Relaxed structures from a DFT study of cyclo[CH(SiH)CHCHCHCH] adsorbed on Si-terminated C54-TiSi2(111)

They can include metastable forms and reference structures, such as a clean host or a free molecule. Learned potentials proposed many of the starting structures, and made any amorphous part.

A slab (C5H6Si49Ti24), relaxed in rev-vdW-DF2 with the first 30 atoms held:
84
Lattice="11.8869 0 0 -3.2621 11.4608 0 0 0 25" pbc="T T F"
Si 0.07 2.651 6
Si 6.014 2.651 6
Si 2.945 6.471 6
Si 8.889 6.471 6
Si -0.123 10.292 6
Si 5.82 10.292 6
Si 3.042 1.896 6.934
Si 8.986 1.896 6.934
Si -0.026 5.716 6.934
Si 5.917 5.716 6.934
Si 2.849 9.536 6.934
Si 8.792 9.536 6.934
Ti 5.072 0.384 7.256
Ti 11.016 0.384 7.256
Ti 2.004 4.204 7.256
Ti 7.947 4.204 7.256
Ti -1.065 8.024 7.256
Ti 4.879 8.024 7.256
Ti -0.968 3.448 8.19
Ti 4.975 3.448 8.19
Ti 1.907 7.269 8.19
Ti 7.85 7.269 8.19
Ti -1.162 11.089 8.19
Ti 4.782 11.089 8.19
Si 1.062 1.936 8.512
Si 7.005 1.936 8.512
Si 3.937 5.757 8.512
Si 9.88 5.757 8.512
Si 0.868 9.577 8.512
Si 6.812 9.577 8.512
Si 9.909 1.238 9.448
Si 0.916 5.036 9.447
Si -2.159 8.846 9.448
Si 4.005 1.213 9.482
Si 6.851 5.019 9.467
Si 3.817 8.851 9.457
Si 8.866 3.482 9.725
Si -0.14 7.273 9.736
Si 5.783 7.253 9.732
Si 2.744 11.089 9.75
Si 8.61 11.141 9.685
Si 2.936 3.451 9.75
Si -0.064 2.718 10.547
Si 5.904 2.677 10.489
Si 2.815 6.513 10.528
Si 5.681 10.352 10.543
Si 8.77 6.49 10.554
Si -0.178 10.365 10.592
Ti 1.832 8.821 11.135
Ti 7.689 8.775 11.085
Ti 1.974 1.223 11.191
Ti 7.934 1.187 11.16
Ti -1.058 5.012 11.151
Ti 4.841 4.956 11.192
Ti 1.883 4.323 11.839
Ti 4.928 0.451 11.9
Ti 7.816 4.253 11.893
Ti -1.181 8.045 11.895
Ti 4.762 8.101 11.893
Si -2.292 10.244 11.884
Ti 10.982 0.462 12.026
Si 9.818 2.754 12.247
Si 6.682 6.541 12.258
Si 0.767 6.592 12.302
Si 3.625 10.4 12.298
Si 3.565 2.572 12.838
Si 5.997 2.711 12.8
Si 9.023 6.435 12.919
Si 3.108 6.458 12.879
Si 5.979 10.257 12.893
Si 0.2 2.809 13.032
Si -0.076 10.313 13.063
Si 1.351 0.522 13.576
H 11.73 0.085 13.927
C 3.112 2.508 14.793
C 1.799 1.717 15.015
C 0.693 2.793 14.967
H 3.972 2.06 15.313
C 2.746 3.885 15.26
C 1.41 4.049 15.343
H 3.491 4.665 15.43
H -0.209 2.546 15.546
H 0.897 4.985 15.571
H 1.815 1.19 15.985

A slab (C5H6Si49Ti24), relaxed in rev-vdW-DF2 with the first 30 atoms held:
84
Lattice="11.8869 0 0 -3.2621 11.4608 0 0 0 25" pbc="T T F"
Si 0.07 2.651 6
Si 6.014 2.651 6
Si 2.945 6.471 6
Si 8.889 6.471 6
Si -0.123 10.292 6
Si 5.82 10.292 6
Si 3.042 1.896 6.934
Si 8.986 1.896 6.934
Si -0.026 5.716 6.934
Si 5.917 5.716 6.934
Si 2.849 9.536 6.934
Si 8.792 9.536 6.934
Ti 5.072 0.384 7.256
Ti 11.016 0.384 7.256
Ti 2.004 4.204 7.256
Ti 7.947 4.204 7.256
Ti -1.065 8.024 7.256
Ti 4.879 8.024 7.256
Ti -0.968 3.448 8.19
Ti 4.975 3.448 8.19
Ti 1.907 7.269 8.19
Ti 7.85 7.269 8.19
Ti -1.162 11.089 8.19
Ti 4.782 11.089 8.19
Si 1.062 1.936 8.512
Si 7.005 1.936 8.512
Si 3.937 5.757 8.512
Si 9.88 5.757 8.512
Si 0.868 9.577 8.512
Si 6.812 9.577 8.512
Si -2.148 8.872 9.445
Si 3.994 1.209 9.46
Si 9.933 1.212 9.454
Si 0.931 5.025 9.458
Si 6.866 5.024 9.455
Si 3.809 8.853 9.454
Si 8.854 3.446 9.728
Si 2.926 3.453 9.735
Si -0.156 7.272 9.725
Si 5.803 7.274 9.731
Si 2.729 11.09 9.742
Si 8.665 11.101 9.718
Si -0.051 2.688 10.545
Si 5.888 2.694 10.545
Si 2.849 6.518 10.519
Si 8.758 6.521 10.54
Si 5.7 10.335 10.543
Si -0.231 10.331 10.602
Ti 1.988 1.187 11.125
Ti 7.937 1.177 11.127
Ti -1.085 4.992 11.096
Ti 4.873 5.006 11.136
Ti 1.824 8.81 11.121
Ti 7.749 8.825 11.128
Ti 4.931 0.443 11.902
Ti 10.871 0.445 11.891
Ti 1.871 4.258 11.902
Ti 7.811 4.279 11.897
Ti -1.193 8.077 11.918
Ti 4.743 8.095 11.89
Si -2.306 10.404 12.231
Si 3.824 2.748 12.262
Si 9.756 2.754 12.26
Si 0.707 6.514 12.287
Si 6.716 6.581 12.259
Si 3.599 10.381 12.295
Si 0.199 2.626 12.908
Si 6.163 2.61 12.905
Si 3.062 6.444 12.873
Si 9.053 6.452 12.921
Si 5.947 10.256 12.901
Si 0.021 10.267 13.014
Si -0.097 8.086 14.203
H 1.312 8.109 14.73
H 7.612 7.085 15.57
C 8.691 7.165 15.705
H 9.319 4.994 15.752
C 9.602 6.045 15.801
C 9.405 8.334 15.821
H 9.009 9.346 15.766
C -1.009 6.526 16.002
C -1.068 8.001 15.951
H -0.107 5.938 16.163
H -0.416 8.606 16.593

A slab (C5H6Si49Ti24), relaxed in rev-vdW-DF2 with the first 30 atoms held:
84
Lattice="11.8869 0 0 -3.2621 11.4608 0 0 0 25" pbc="T T F"
Si 0.07 2.651 6
Si 6.014 2.651 6
Si 2.945 6.471 6
Si 8.889 6.471 6
Si -0.123 10.292 6
Si 5.82 10.292 6
Si 3.042 1.896 6.934
Si 8.986 1.896 6.934
Si -0.026 5.716 6.934
Si 5.917 5.716 6.934
Si 2.849 9.536 6.934
Si 8.792 9.536 6.934
Ti 5.072 0.384 7.256
Ti 11.016 0.384 7.256
Ti 2.004 4.204 7.256
Ti 7.947 4.204 7.256
Ti -1.065 8.024 7.256
Ti 4.879 8.024 7.256
Ti -0.968 3.448 8.19
Ti 4.975 3.448 8.19
Ti 1.907 7.269 8.19
Ti 7.85 7.269 8.19
Ti -1.162 11.089 8.19
Ti 4.782 11.089 8.19
Si 1.062 1.936 8.512
Si 7.005 1.936 8.512
Si 3.937 5.757 8.512
Si 9.88 5.757 8.512
Si 0.868 9.577 8.512
Si 6.812 9.577 8.512
Si 9.938 1.223 9.442
Si 6.85 5.044 9.434
Si 3.787 8.85 9.45
Si 3.994 1.203 9.456
Si 0.919 5.017 9.479
Si -2.131 8.844 9.464
Si 8.859 3.447 9.741
Si 2.932 3.455 9.733
Si -0.142 7.274 9.747
Si 5.791 7.288 9.725
Si 2.726 11.095 9.714
Si 8.679 11.082 9.723
Si -0.039 2.659 10.494
Si 2.819 6.52 10.548
Si 8.76 6.494 10.536
Si -0.231 10.342 10.537
Si 5.874 2.724 10.604
Si 5.72 10.352 10.581
Ti 7.932 1.188 11.067
Ti 4.864 5.025 11.098
Ti 1.801 8.826 11.147
Ti 7.745 8.813 11.11
Ti 2.021 1.19 11.158
Ti -1.111 4.941 11.198
Ti 7.756 4.293 11.838
Ti 4.966 0.435 11.89
Ti 10.871 0.456 11.873
Ti 1.917 4.233 11.913
Ti -1.205 8.083 11.912
Ti 4.718 8.072 11.901
Si 0.741 6.537 12.248
Si 3.684 10.405 12.219
Si 4.038 2.779 12.318
Si 6.678 6.569 12.256
Si -2.363 10.392 12.291
Si 9.47 2.55 12.755
Si 0.038 2.738 12.808
Si 3.087 6.402 12.914
Si 9.021 6.412 12.896
Si -0.022 10.283 12.898
Si 6.448 2.31 13.047
Si 6.001 10.044 12.954
Si 10.623 0.05 14.327
C 8.923 2.478 14.658
C 7.369 2.353 14.811
H 9.271 3.413 15.124
H 6.927 3.222 15.331
H 7.932 10.51 15.302
C 9.524 1.242 15.395
C 7.166 1.075 15.548
H 6.176 0.682 15.786
C 8.327 0.478 15.875
H 10.178 1.547 16.235
H 5.147 10.997 16.422

A slab (C5H6Si49Ti24), relaxed in rev-vdW-DF2 with the first 30 atoms held:
84
Lattice="11.8869 0 0 -3.2621 11.4608 0 0 0 25" pbc="T T F"
Si 0.07 2.651 6
Si 6.014 2.651 6
Si 2.945 6.471 6
Si 8.889 6.471 6
Si -0.123 10.292 6
Si 5.82 10.292 6
Si 3.042 1.896 6.934
Si 8.986 1.896 6.934
Si -0.026 5.716 6.934
Si 5.917 5.716 6.934
Si 2.849 9.536 6.934
Si 8.792 9.536 6.934
Ti 5.072 0.384 7.256
Ti 11.016 0.384 7.256
Ti 2.004 4.204 7.256
Ti 7.947 4.204 7.256
Ti -1.065 8.024 7.256
Ti 4.879 8.024 7.256
Ti -0.968 3.448 8.19
Ti 4.975 3.448 8.19
Ti 1.907 7.269 8.19
Ti 7.85 7.269 8.19
Ti -1.162 11.089 8.19
Ti 4.782 11.089 8.19
Si 1.062 1.936 8.512
Si 7.005 1.936 8.512
Si 3.937 5.757 8.512
Si 9.88 5.757 8.512
Si 0.868 9.577 8.512
Si 6.812 9.577 8.512
Si 6.863 5.051 9.445
Si 3.99 1.204 9.455
Si 9.943 1.205 9.458
Si 0.934 5.034 9.454
Si -2.143 8.85 9.46
Si 3.796 8.853 9.454
Si 2.929 3.454 9.732
Si 8.856 3.453 9.726
Si -0.145 7.27 9.742
Si 5.79 7.28 9.719
Si 2.716 11.087 9.728
Si 8.676 11.093 9.735
Si -0.026 2.699 10.52
Si 5.883 2.7 10.54
Si 2.825 6.515 10.543
Si -0.249 10.335 10.545
Si 5.699 10.329 10.545
Si 8.781 6.511 10.598
Ti 1.998 1.185 11.136
Ti 7.927 1.172 11.096
Ti -1.051 4.991 11.119
Ti 4.873 5.004 11.129
Ti 1.8 8.818 11.127
Ti 7.738 8.827 11.126
Ti 10.884 0.438 11.901
Ti 4.935 0.459 11.897
Ti 1.867 4.275 11.89
Ti 7.82 4.258 11.92
Ti -1.207 8.084 11.901
Ti 4.732 8.087 11.89
Si 6.701 6.584 12.231
Si 9.722 2.695 12.285
Si 3.839 2.761 12.261
Si 0.723 6.561 12.295
Si -2.313 10.389 12.262
Si 3.618 10.395 12.26
Si 0.19 2.622 12.874
Si 6.175 2.635 12.919
Si 3.07 6.437 12.9
Si 0.026 10.251 12.906
Si 5.948 10.269 12.908
Si 9.027 6.451 13.008
Si 8.931 4.259 14.199
H 10.342 4.33 14.715
H 4.854 2.993 15.612
H 6.718 1.039 15.74
C 5.926 3.153 15.728
C 6.919 2.108 15.807
C 6.549 4.375 15.85
H 6.075 5.354 15.808
C 8.157 2.685 15.999
C 7.983 4.152 15.963
H 9.102 2.167 16.151
H 8.601 4.807 16.587

A slab (C5H6Si49Ti24), relaxed in rev-vdW-DF2 with the first 30 atoms held:
84
Lattice="11.8869 0 0 -3.2621 11.4608 0 0 0 25" pbc="T T F"
Si 0.07 2.651 6
Si 6.014 2.651 6
Si 2.945 6.471 6
Si 8.889 6.471 6
Si -0.123 10.292 6
Si 5.82 10.292 6
Si 3.042 1.896 6.934
Si 8.986 1.896 6.934
Si -0.026 5.716 6.934
Si 5.917 5.716 6.934
Si 2.849 9.536 6.934
Si 8.792 9.536 6.934
Ti 5.072 0.384 7.256
Ti 11.016 0.384 7.256
Ti 2.004 4.204 7.256
Ti 7.947 4.204 7.256
Ti -1.065 8.024 7.256
Ti 4.879 8.024 7.256
Ti -0.968 3.448 8.19
Ti 4.975 3.448 8.19
Ti 1.907 7.269 8.19
Ti 7.85 7.269 8.19
Ti -1.162 11.089 8.19
Ti 4.782 11.089 8.19
Si 1.062 1.936 8.512
Si 7.005 1.936 8.512
Si 3.937 5.757 8.512
Si 9.88 5.757 8.512
Si 0.868 9.577 8.512
Si 6.812 9.577 8.512
Si 3.782 8.875 9.435
Si 3.992 1.211 9.459
Si 9.936 1.213 9.457
Si 0.918 5.028 9.456
Si 6.878 5.03 9.461
Si -2.14 8.854 9.455
Si 2.913 3.451 9.728
Si 8.871 3.458 9.743
Si -0.141 7.279 9.731
Si 5.777 7.265 9.714
Si 2.726 11.108 9.736
Si 8.669 11.099 9.729
Si -0.06 2.699 10.544
Si 5.903 2.691 10.544
Si 8.8 6.531 10.526
Si -0.245 10.345 10.542
Si 5.695 10.34 10.518
Si 2.838 6.533 10.559
Ti 1.99 1.186 11.126
Ti 7.934 1.173 11.143
Ti -1.075 5.006 11.148
Ti 4.862 4.985 11.099
Ti 1.797 8.827 11.142
Ti 7.745 8.818 11.124
Ti 10.865 0.444 11.892
Ti 4.927 0.453 11.898
Ti 1.846 4.256 11.901
Ti 7.81 4.275 11.901
Ti -1.207 8.101 11.886
Ti 4.748 8.105 11.9
Si 9.746 2.743 12.273
Si 3.806 2.751 12.251
Si 0.75 6.59 12.263
Si 6.658 6.561 12.256
Si -2.338 10.395 12.27
Si 3.608 10.385 12.258
Si 0.197 2.594 12.906
Si 6.133 2.642 12.908
Si 3.053 6.331 12.914
Si 8.985 6.466 12.89
Si 5.956 10.23 12.88
Si 0 10.263 12.901
Si 4.947 7.224 14.238
H 5.344 5.884 14.805
H 7.657 0.059 15.502
H 2.742 9.437 15.654
C 4.681 10.484 15.679
C 3.825 9.413 15.758
C 6.038 10.014 15.833
H 6.927 10.643 15.828
C 4.614 8.196 15.941
C 6.018 8.651 16.047
H 6.871 8.009 16.26
H 4.245 7.4 16.599
